Relaxed structures: Pnma SrHfO3(010) on P-4m2 AlInP2(100) [zincblende (110)]

2 cells of SrHfO3(010) on 3 of AlInP2(100), with [001] along [001]; the film is strained by +3.8% and −1.3% in the plane and −0.5% along its normal. The learned potential PET-MAD placed the film on the substrate, for up to three pairs of terminations. DFT then relaxed up to 6 Å on each side of the interface, with the rest of the substrate held and the rest of the film rigid, and the same atoms of each slab alone.

The interface (15 Al, 20 Hf, 15 In, 60 O, 30 P and 20 Sr atoms), relaxed in r2SCAN+rVV10:
160
Lattice="0 5.688 0 -11.9988 0 0 0 0 51.84" pbc="T T F"
P -10.004 3.938 6.578
P -6.004 3.938 6.578
P -2.005 3.938 6.578
In -8.005 5.266 7.16
In -4.005 5.266 7.16
In -0.006 5.266 7.16
P -8 1.528 8.716
P -4 1.528 8.716
P 0 1.528 8.716
Al -9.998 2.82 8.666
Al -5.999 2.82 8.666
Al -1.999 2.82 8.666
P -9.998 4.105 10.709
P -5.998 4.105 10.709
P -1.999 4.105 10.709
In -11.997 5.67 10.756
In -7.997 5.67 10.756
In -3.997 5.67 10.756
P -7.999 1.55 12.724
P -4 1.55 12.724
P 0 1.55 12.724
Al -9.999 2.844 12.724
Al -5.999 2.844 12.724
Al -2 2.844 12.724
In -7.999 0 14.724
In -4 0 14.724
In 0 0 14.724
P -9.999 4.138 14.724
P -5.999 4.138 14.724
P -2 4.138 14.724
P -7.999 1.55 16.724
P -4 1.55 16.724
P 0 1.55 16.724
Al -9.999 2.844 16.724
Al -5.999 2.844 16.724
Al -2 2.844 16.724
In -7.999 0 18.723
In -4 0 18.723
In 0 0 18.723
P -9.999 4.138 18.723
P -5.999 4.138 18.723
P -2 4.138 18.723
P -11.989 1.536 20.736
P -4.023 1.593 20.666
Al -6.043 2.849 20.722
Al -1.989 2.819 20.701
P -8.007 1.517 20.773
Al -9.986 2.857 20.75
In -4.008 0.004 22.589
P -5.993 4.145 22.721
P -2.069 4.113 22.678
In -0.051 5.618 22.712
P -9.98 4.184 22.751
In -7.974 0.061 22.883
P -0.133 1.56 24.612
Al -2.184 2.79 24.632
Al -5.695 2.822 24.65
Al -10.164 2.877 24.737
P -3.959 1.209 24.755
P -7.997 1.673 24.873
O -10.551 3.787 26.197
O -5.335 3.593 26.294
O -2.222 3.455 26.357
Hf -3.882 5.048 26.937
Hf -0.811 1.901 27.075
Hf -6.865 2.156 27.264
Hf -9.569 5.146 27.26
O -2.205 0.596 27.488
O -5.28 0.681 27.501
O -8.078 3.741 27.519
O -11.176 0.808 27.581
O -8.2 0.84 27.952
O -0.748 2.611 29.016
O -3.832 4.546 28.953
Sr -3.756 2.048 29.074
O -10.098 4.626 29.112
Sr -0.657 5.04 29.139
Sr -9.803 2.221 29.162
O -6.304 2.571 29.166
Sr -6.613 5.021 29.17
O -8.121 0.617 30.85
O -2.119 0.598 30.781
O -5.089 0.839 30.899
O -11.128 0.902 30.888
Hf -6.743 2.15 31.113
Hf -0.782 2.164 31.104
Hf -9.778 5.035 31.117
Hf -3.767 4.978 31.098
O -8.38 3.457 31.279
O -2.392 3.434 31.383
O -11.402 3.725 31.438
O -5.368 3.726 31.491
O -6.654 1.764 33.126
O -0.655 1.764 33.126
Sr -9.945 2.197 33.126
Sr -3.945 2.197 33.126
Sr -6.948 4.955 33.126
Sr -0.948 4.955 33.126
O -9.619 5.396 33.126
O -3.619 5.396 33.126
O -8.436 3.386 34.872
O -2.437 3.386 34.872
O -11.433 3.763 34.856
O -5.434 3.763 34.856
Hf -6.748 2.152 35.153
Hf -0.749 2.152 35.153
Hf -9.75 4.997 35.154
Hf -3.75 4.997 35.154
O -11.061 0.92 35.434
O -5.061 0.92 35.434
O -8.065 0.543 35.451
O -2.066 0.543 35.451
Sr -9.552 2.108 37.18
Sr -3.553 2.108 37.18
O -6.841 2.54 37.18
O -0.842 2.54 37.18
O -9.88 4.598 37.181
O -3.88 4.598 37.181
Sr -6.55 5.038 37.181
Sr -0.55 5.038 37.181
O -8.064 0.543 38.911
O -2.065 0.543 38.911
O -11.059 0.921 38.927
O -5.06 0.921 38.927
Hf -6.749 2.152 39.208
Hf -0.75 2.152 39.208
Hf -9.748 4.997 39.208
Hf -3.749 4.997 39.208
O -8.437 3.385 39.489
O -2.437 3.385 39.489
O -11.432 3.763 39.505
O -5.433 3.763 39.505
O -6.629 1.759 41.227
O -0.63 1.759 41.227
Sr -9.965 2.191 41.208
Sr -3.966 2.191 41.208
Sr -6.966 4.955 41.213
Sr -0.967 4.955 41.213
O -9.62 5.386 41.227
O -3.62 5.386 41.227
O -8.489 3.329 42.992
O -2.49 3.329 42.992
O -11.49 3.818 42.989
O -5.49 3.818 42.989
Hf -6.714 2.139 43.297
Hf -0.715 2.139 43.297
Hf -9.715 5.007 43.297
Hf -3.715 5.007 43.297
O -10.995 0.98 43.545
O -4.995 0.98 43.545
O -7.997 0.48 43.553
O -1.998 0.48 43.553
Sr -9.431 2.236 45.117
Sr -3.431 2.236 45.117
Sr -6.431 4.909 45.122
Sr -0.431 4.909 45.122
O -6.942 2.532 45.273
O -0.943 2.532 45.273
O -9.942 4.612 45.271
O -3.943 4.612 45.271

The strained slab of Pnma SrHfO3(010) alone (20 Hf, 60 O and 20 Sr atoms), relaxed in r2SCAN+rVV10:
100
Lattice="0 5.688 0 -11.9988 0 0 0 0 32" pbc="T T F"
O -8.283 3.534 6.825
O -2.284 3.534 6.825
O -11.283 3.594 6.807
O -5.284 3.594 6.806
Hf -6.744 2.199 7.059
Hf -0.745 2.2 7.059
Hf -9.747 4.926 7.059
Hf -3.748 4.927 7.059
O -11.231 0.745 7.237
O -8.231 0.694 7.24
O -5.231 0.745 7.238
O -2.233 0.695 7.239
Sr -0.688 5.044 8.849
Sr -9.686 2.08 8.854
Sr -3.686 2.08 8.856
Sr -6.687 5.044 8.851
O -6.788 2.503 8.983
O -0.789 2.502 8.983
O -9.809 4.624 8.983
O -3.811 4.624 8.983
O -8.088 0.543 10.709
O -2.088 0.543 10.709
O -11.086 0.895 10.727
O -5.087 0.895 10.727
Hf -6.785 2.131 11.026
Hf -0.785 2.13 11.026
Hf -9.784 4.993 11.028
Hf -3.785 4.993 11.028
O -8.426 3.396 11.305
O -2.426 3.396 11.305
O -11.424 3.728 11.318
O -5.425 3.728 11.318
O -6.671 1.748 13.033
O -0.671 1.748 13.033
Sr -9.961 2.181 13.032
Sr -3.962 2.181 13.032
Sr -6.964 4.939 13.033
Sr -0.965 4.939 13.033
O -9.635 5.38 13.033
O -3.636 5.38 13.033
O -8.453 3.369 14.779
O -2.454 3.369 14.779
O -11.45 3.747 14.763
O -5.45 3.747 14.763
Hf -6.765 2.136 15.06
Hf -0.766 2.136 15.06
Hf -9.766 4.981 15.06
Hf -3.767 4.981 15.06
O -11.077 0.904 15.34
O -5.078 0.904 15.34
O -8.082 0.527 15.358
O -2.082 0.527 15.358
Sr -9.569 2.092 17.087
Sr -3.569 2.092 17.087
O -6.858 2.524 17.087
O -0.858 2.524 17.087
O -9.896 4.582 17.087
O -3.897 4.582 17.087
Sr -6.566 5.022 17.088
Sr -0.567 5.022 17.088
O -8.081 0.527 18.818
O -2.082 0.527 18.818
O -11.076 0.905 18.834
O -5.076 0.905 18.834
Hf -6.766 2.136 19.114
Hf -0.766 2.136 19.114
Hf -9.765 4.981 19.115
Hf -3.766 4.981 19.115
O -8.453 3.369 19.396
O -2.454 3.369 19.396
O -11.449 3.747 19.412
O -5.449 3.747 19.412
O -6.646 1.743 21.134
O -0.647 1.743 21.134
Sr -9.982 2.175 21.115
Sr -3.983 2.175 21.115
Sr -6.983 4.939 21.12
Sr -0.983 4.939 21.12
O -9.636 5.37 21.133
O -3.637 5.37 21.133
O -8.506 3.313 22.899
O -2.507 3.313 22.899
O -11.506 3.802 22.896
O -5.507 3.802 22.896
Hf -6.731 2.123 23.204
Hf -0.731 2.123 23.204
Hf -9.731 4.991 23.204
Hf -3.732 4.991 23.204
O -8.014 0.464 23.46
O -2.014 0.464 23.46
O -11.011 0.964 23.452
O -5.012 0.964 23.452
Sr -9.447 2.22 25.024
Sr -3.448 2.22 25.024
Sr -6.447 4.893 25.029
Sr -0.448 4.893 25.029
O -6.959 2.516 25.18
O -0.959 2.516 25.18
O -9.959 4.596 25.178
O -3.959 4.596 25.178

The interface (15 Al, 20 Hf, 15 In, 60 O, 30 P and 20 Sr atoms), relaxed in r2SCAN+rVV10:
160
Lattice="0 5.688 0 -11.9988 0 0 0 0 53.76" pbc="T T F"
P -8.002 1.447 7.444
P -4.002 1.447 7.444
P -0.003 1.447 7.444
Al -10.001 2.474 8.118
Al -6.002 2.474 8.118
Al -2.002 2.474 8.118
In -11.997 0.021 9.569
In -7.998 0.021 9.569
In -3.998 0.021 9.569
P -9.999 4.163 9.736
P -5.999 4.163 9.736
P -2 4.163 9.736
P -7.998 1.526 11.656
P -3.999 1.526 11.656
P 0.001 1.526 11.656
Al -9.998 2.829 11.713
Al -5.998 2.829 11.713
Al -1.999 2.829 11.713
In -7.999 0 13.685
In -4 0 13.685
In 0 0 13.685
P -9.999 4.138 13.685
P -5.999 4.138 13.685
P -2 4.138 13.685
P -7.999 1.55 15.685
P -4 1.55 15.685
P 0 1.55 15.685
Al -9.999 2.844 15.685
Al -5.999 2.844 15.685
Al -2 2.844 15.685
In -7.999 0 17.685
In -4 0 17.685
In 0 0 17.685
P -9.999 4.138 17.685
P -5.999 4.138 17.685
P -2 4.138 17.685
P -7.999 1.55 19.684
P -4 1.55 19.684
P 0 1.55 19.684
Al -9.999 2.844 19.684
Al -5.999 2.844 19.684
Al -2 2.844 19.684
P -1.984 4.18 21.62
P -9.973 4.12 21.711
P -6.038 4.138 21.668
In -11.95 5.687 21.679
In -4.026 5.653 21.652
In -8.018 0.06 21.769
P -3.975 1.54 23.622
Al -2.014 2.855 23.563
P -0.009 1.589 23.662
Al -5.972 2.833 23.655
P -8.006 1.595 23.845
Al -10.013 2.918 23.79
In -3.835 5.586 25.499
In -0.263 5.611 25.491
P -5.86 4.068 25.604
P -2.036 3.842 25.651
In -7.879 5.526 25.727
P -10.06 4.208 25.77
O -3.852 0.646 27.615
O -0.783 0.629 27.594
O -7.077 0.582 27.681
Hf -2.26 2.114 28.053
Hf -5.36 4.848 28.134
O -9.893 0.737 28.297
Hf -8.365 2.106 28.303
Hf -11.214 4.884 28.273
O -0.766 3.433 28.538
O -3.833 3.515 28.485
O -6.827 3.477 28.608
O -9.779 3.547 28.834
O -2.358 1.662 30.035
Sr -2.241 4.848 30.049
Sr -11.308 2.084 30.136
Sr -5.243 2.156 30.128
O -5.421 5.377 30.09
O -8.122 1.673 30.188
Sr -8.189 4.911 30.171
O -11.626 5.329 30.175
O -3.692 3.66 31.824
O -0.7 3.328 31.912
O -6.678 3.374 31.918
O -9.697 3.657 31.878
Hf -2.359 2.079 32.146
Hf -8.354 2.1 32.183
Hf -11.379 4.913 32.171
Hf -5.355 4.94 32.163
O -9.997 0.813 32.389
O -4.003 0.832 32.436
O -6.988 0.509 32.509
O -1.015 0.508 32.497
Sr -11.545 2.047 34.18
Sr -5.546 2.047 34.18
O -8.254 2.48 34.18
O -2.255 2.48 34.18
O -11.219 4.537 34.18
O -5.22 4.537 34.18
Sr -8.548 4.977 34.18
Sr -2.549 4.977 34.18
O -7.034 0.481 35.91
O -1.035 0.481 35.91
O -10.037 0.859 35.926
O -4.037 0.859 35.926
Hf -8.349 2.092 36.207
Hf -2.349 2.092 36.207
Hf -11.35 4.936 36.208
Hf -5.351 4.936 36.208
O -6.662 3.324 36.488
O -0.662 3.324 36.488
O -9.665 3.701 36.505
O -3.666 3.701 36.505
O -8.441 1.704 38.234
O -2.442 1.704 38.234
Sr -11.152 2.136 38.234
Sr -5.153 2.136 38.234
Sr -8.15 4.894 38.236
Sr -2.151 4.894 38.236
O -11.48 5.335 38.235
O -5.481 5.335 38.235
O -6.66 3.323 39.981
O -0.661 3.323 39.981
O -9.665 3.701 39.965
O -3.665 3.701 39.965
Hf -8.349 2.092 40.262
Hf -2.35 2.092 40.262
Hf -11.349 4.935 40.262
Hf -5.349 4.935 40.262
O -10.037 0.859 40.543
O -4.037 0.859 40.543
O -7.033 0.481 40.559
O -1.034 0.481 40.559
Sr -11.566 2.054 42.262
Sr -5.566 2.054 42.262
O -8.23 2.485 42.281
O -2.23 2.485 42.281
O -11.22 4.546 42.281
O -5.221 4.546 42.281
Sr -8.566 4.977 42.267
Sr -2.567 4.977 42.267
O -7.09 0.426 44.043
O -1.091 0.426 44.043
O -10.09 0.916 44.046
O -4.09 0.916 44.046
Hf -8.314 2.106 44.352
Hf -2.315 2.106 44.352
Hf -11.315 4.925 44.352
Hf -5.316 4.925 44.352
O -6.596 3.265 44.599
O -0.596 3.265 44.599
O -9.597 3.765 44.608
O -3.598 3.765 44.608
Sr -11.031 2.008 46.171
Sr -5.032 2.008 46.171
Sr -8.031 5.024 46.176
Sr -2.032 5.024 46.176
O -8.542 1.712 46.327
O -2.543 1.712 46.327
O -11.542 5.32 46.325
O -5.543 5.32 46.325

The interface (15 Al, 20 Hf, 15 In, 60 O, 30 P and 20 Sr atoms), relaxed in r2SCAN+rVV10:
160
Lattice="0 5.688 0 -11.9988 0 0 0 0 53.76" pbc="T T F"
P -10.004 3.938 7.331
P -6.004 3.938 7.331
P -2.005 3.938 7.331
In -8.005 5.266 7.913
In -4.005 5.266 7.913
In -0.006 5.266 7.913
Al -9.998 2.82 9.42
Al -5.999 2.82 9.42
Al -1.999 2.82 9.42
P -8 1.528 9.469
P -4 1.528 9.469
P 0 1.528 9.469
P -9.998 4.105 11.462
P -5.998 4.105 11.462
P -1.999 4.105 11.462
In -11.997 5.67 11.509
In -7.997 5.67 11.509
In -3.997 5.67 11.509
P -7.999 1.55 13.477
P -4 1.55 13.477
P 0 1.55 13.477
Al -9.999 2.844 13.477
Al -5.999 2.844 13.477
Al -2 2.844 13.477
In -7.999 0 15.477
In -4 0 15.477
In 0 0 15.477
P -9.999 4.138 15.477
P -5.999 4.138 15.477
P -2 4.138 15.477
P -7.999 1.55 17.477
P -4 1.55 17.477
P 0 1.55 17.477
Al -9.999 2.844 17.477
Al -5.999 2.844 17.477
Al -2 2.844 17.477
In -7.999 0 19.477
In -4 0 19.477
In 0 0 19.477
P -9.999 4.138 19.477
P -5.999 4.138 19.477
P -2 4.138 19.477
Al -6.035 2.81 21.411
Al -1.997 2.819 21.434
P -11.99 1.53 21.509
P -8.038 1.525 21.514
P -4.014 1.54 21.475
Al -10.012 2.882 21.555
P -6.073 4.194 23.329
P -2.002 4.176 23.388
In -4.034 5.657 23.484
In -11.952 0.005 23.565
In -8.115 0.024 23.592
P -10.024 4.078 23.685
Al -6.053 2.445 24.82
Al -2.038 2.467 24.956
P -4.071 1.459 25.561
P -0.073 1.453 25.624
P -7.974 1.496 25.668
Al -10.029 2.751 25.821
O -10.025 3.226 27.51
O -6.77 5.001 28.149
Sr -9.292 5.515 28.1
Sr -6.26 2.659 28.22
O -3.735 3.089 28.189
O -1.039 5.08 28.198
Sr -3.438 5.482 28.198
Sr -0.558 2.752 28.294
O -10.942 1.068 29.684
O -7.989 1.489 29.701
O -4.98 1.046 29.866
O -1.95 1.478 29.951
Hf -9.669 2.644 30.134
Hf -3.637 2.688 30.138
Hf -6.651 5.494 30.053
Hf -0.672 5.527 30.074
O -11.355 3.868 30.324
O -8.462 4.311 30.305
O -5.388 3.884 30.463
O -2.367 4.294 30.544
O -6.659 0.201 32.144
O -9.561 2.277 32.082
O -0.478 0.22 32.157
O -3.597 2.244 32.185
Sr -6.837 2.695 32.165
Sr -0.93 2.712 32.17
Sr -9.89 5.438 32.152
Sr -3.919 5.466 32.169
O -11.369 3.892 33.872
O -5.369 3.892 33.872
O -8.372 4.27 33.888
O -2.373 4.27 33.888
Hf -9.685 2.659 34.17
Hf -3.686 2.659 34.17
Hf -6.684 5.503 34.169
Hf -0.685 5.503 34.169
O -10.996 1.048 34.45
O -4.997 1.048 34.45
O -8.001 1.425 34.467
O -2.001 1.425 34.467
Sr -6.486 2.617 36.198
Sr -0.486 2.617 36.198
O -9.816 3.058 36.197
O -3.816 3.058 36.197
O -6.777 5.115 36.197
O -0.777 5.115 36.197
Sr -9.488 5.547 36.197
Sr -3.488 5.547 36.197
O -10.995 1.046 37.943
O -4.995 1.046 37.943
O -8 1.424 37.927
O -2.001 1.424 37.927
Hf -9.684 2.658 38.224
Hf -3.685 2.658 38.224
Hf -6.685 5.503 38.224
Hf -0.685 5.503 38.224
O -11.368 3.893 38.521
O -5.369 3.893 38.521
O -8.372 4.271 38.505
O -2.373 4.271 38.505
O -6.59 0.203 40.251
O -0.59 0.203 40.251
O -9.554 2.26 40.251
O -3.555 2.26 40.251
Sr -6.883 2.7 40.251
Sr -0.884 2.7 40.251
Sr -9.88 5.458 40.251
Sr -3.881 5.458 40.251
O -11.369 3.892 41.981
O -5.369 3.892 41.981
O -8.372 4.27 41.997
O -2.373 4.27 41.997
Hf -9.71 2.645 42.26
Hf -3.711 2.645 42.26
Hf -6.711 5.514 42.261
Hf -0.712 5.514 42.261
O -10.987 1.036 42.554
O -4.988 1.036 42.554
O -7.989 1.435 42.569
O -1.989 1.435 42.569
O -9.741 3.006 44.301
O -3.742 3.006 44.301
O -6.727 5.149 44.3
O -0.728 5.149 44.3
Sr -6.602 2.607 44.442
Sr -0.603 2.607 44.442
Sr -9.601 5.554 44.435
Sr -3.601 5.554 44.435
O -11.148 1.198 46.055
O -5.149 1.198 46.055
O -8.15 1.268 46.053
O -2.151 1.268 46.053
Hf -9.668 2.714 46.228
Hf -3.669 2.714 46.228
Hf -6.666 5.444 46.228
Hf -0.667 5.444 46.228
O -11.225 4.032 46.459
O -5.225 4.032 46.459
O -8.223 4.122 46.45
O -2.224 4.122 46.45

The strained slab of Pnma SrHfO3(010) alone (20 Hf, 60 O and 20 Sr atoms), relaxed in r2SCAN+rVV10:
100
Lattice="0 5.688 0 -11.9988 0 0 0 0 32" pbc="T T F"
O -9.905 3.047 6.825
O -3.906 3.047 6.825
O -6.903 5.14 6.824
O -0.904 5.14 6.824
Sr -6.397 2.757 6.984
Sr -0.398 2.757 6.984
Sr -9.397 5.431 6.985
Sr -3.397 5.431 6.985
O -10.956 0.995 8.555
O -4.957 0.995 8.555
O -7.957 1.504 8.551
O -1.958 1.504 8.551
Hf -9.679 2.66 8.802
Hf -3.679 2.66 8.802
Hf -6.68 5.527 8.802
Hf -0.68 5.527 8.802
O -11.459 3.848 9.104
O -5.459 3.848 9.104
O -8.459 4.34 9.104
O -2.46 4.34 9.104
O -6.608 0.217 10.863
O -0.609 0.217 10.863
O -9.595 2.283 10.864
O -3.596 2.283 10.864
Sr -6.938 2.715 10.889
Sr -0.938 2.715 10.889
Sr -9.937 5.472 10.892
Sr -3.938 5.472 10.892
O -11.402 3.904 12.59
O -5.403 3.904 12.59
O -8.406 4.282 12.606
O -2.406 4.282 12.606
Hf -9.719 2.671 12.888
Hf -3.719 2.671 12.888
Hf -6.718 5.515 12.887
Hf -0.718 5.515 12.887
O -11.03 1.059 13.168
O -5.03 1.059 13.168
O -8.034 1.436 13.185
O -2.035 1.436 13.185
Sr -6.519 2.629 14.916
Sr -0.519 2.629 14.916
O -9.849 3.069 14.915
O -3.85 3.069 14.915
O -6.81 5.127 14.915
O -0.811 5.127 14.915
Sr -9.521 5.559 14.915
Sr -3.522 5.559 14.915
O -8.034 1.436 16.645
O -2.034 1.436 16.645
O -11.028 1.058 16.661
O -5.029 1.058 16.661
Hf -9.718 2.67 16.942
Hf -3.718 2.67 16.942
Hf -6.718 5.514 16.942
Hf -0.719 5.514 16.942
O -11.402 3.904 17.239
O -5.402 3.904 17.239
O -8.406 4.282 17.223
O -2.406 4.282 17.223
O -6.623 0.215 18.969
O -0.624 0.215 18.969
O -9.588 2.271 18.969
O -3.588 2.271 18.969
Sr -6.917 2.712 18.969
Sr -0.917 2.712 18.969
Sr -9.914 5.47 18.969
Sr -3.915 5.47 18.969
O -11.402 3.904 20.699
O -5.403 3.904 20.699
O -8.406 4.282 20.715
O -2.406 4.282 20.715
Hf -9.743 2.657 20.978
Hf -3.744 2.657 20.978
Hf -6.745 5.526 20.979
Hf -0.745 5.526 20.979
O -11.021 1.047 21.272
O -5.021 1.047 21.272
O -8.022 1.446 21.287
O -2.023 1.446 21.287
O -9.775 3.017 23.019
O -3.775 3.017 23.019
O -6.761 5.161 23.018
O -0.761 5.161 23.018
Sr -6.636 2.619 23.16
Sr -0.636 2.619 23.16
Sr -9.634 5.566 23.153
Sr -3.635 5.566 23.153
O -11.182 1.209 24.773
O -5.182 1.209 24.773
O -8.184 1.279 24.771
O -2.184 1.279 24.771
Hf -9.702 2.725 24.947
Hf -3.702 2.725 24.947
Hf -6.7 5.456 24.946
Hf -0.701 5.456 24.946
O -11.258 4.043 25.177
O -5.259 4.043 25.177
O -8.257 4.133 25.168
O -2.257 4.133 25.168
